Relaxed point defects in Sc3SrLaSn2Ru (Pnma)

Each is one defect in a periodic cell, named by the atoms that it adds and removes. Nearby atoms may have rearranged, and its site needn't be the most stable one. Unless it was free, the lattice is the bulk crystal's, which may come from another functional.

One interstitial N atom (La8NRu8Sc24Sn16Sr8), relaxed in r2SCAN with the lattice free:
65
Lattice="-13.9402 0 -8.361 13.9487 -7.4488 -0.014 -27.8975 0 0.0279" pbc="T T T"
Sn -32.278 -3.469 -7.991
Sn -18.312 -3.364 -8.034
Sn -32.26 -0.364 -8.02
Sn -18.329 -0.259 -8.005
Ru -28.207 -5.588 -7.584
Ru -14.23 -5.588 -7.612
La -6.912 -5.588 -7.454
Sc -26.349 -3.54 -7.499
Sc -12.423 -3.548 -7.534
Sc -26.371 -0.18 -7.52
Sc -12.4 -0.188 -7.513
La -20.786 -5.588 -7.434
Sc -2.944 -5.588 -6.472
Sr -29.68 -1.879 -6.366
Sr -15.732 -1.849 -6.38
Sc -17.259 -5.588 -6.271
Sc -9.925 -5.588 -6.055
Sr -22.702 -1.888 -6.109
Sr -8.754 -1.84 -6.122
Sc -23.822 -5.588 -6.007
N -19.142 -5.588 -5.257
La -13.917 -5.588 -5.166
La 0.072 -5.588 -5.127
Sc -19.322 -3.528 -5.069
Sc -33.271 -0.2 -5.055
Sc -5.463 -3.558 -5.007
Sc -19.412 -0.17 -4.993
Ru -7.304 -5.588 -4.926
Ru -21.319 -5.588 -4.846
Sn -25.316 -3.426 -4.524
Sn -11.372 -3.437 -4.542
Sn -25.321 -0.292 -4.528
Sn -11.367 -0.302 -4.538
Sn -16.432 -7.201 -3.75
Sn -2.578 -7.15 -3.793
Sn -16.432 -3.976 -3.75
Sn -2.578 -4.027 -3.793
Sc -8.484 -7.25 -3.351
Sc -8.484 -3.926 -3.351
Ru -20.593 -1.87 -3.402
Ru -6.644 -1.858 -3.416
Sc 5.425 -7.249 -3.339
Sc -22.473 -3.928 -3.311
La -27.935 -1.89 -3.174
La -13.986 -1.838 -3.188
Sr -19.082 -5.588 -2.386
Sc -17.954 -1.88 -2.289
Sc -4.005 -1.848 -2.303
Sr -5.181 -5.588 -2.222
Sr 1.783 -5.588 -1.952
Sr -12.181 -5.588 -1.944
Sc -10.979 -1.88 -1.865
Sc -24.927 -1.848 -1.851
La -20.985 -1.881 -0.958
La -7.036 -1.847 -0.972
Sc -15.463 -7.26 -0.797
Sc -1.534 -7.254 -0.788
Sc -15.463 -3.916 -0.797
Sc -1.534 -3.923 -0.788
Ru -13.616 -1.88 -0.706
Ru 0.333 -1.848 -0.72
Sn 4.37 -7.163 -0.35
Sn -9.542 -7.138 -0.357
Sn -9.542 -4.039 -0.357
Sn 4.37 -4.014 -0.35
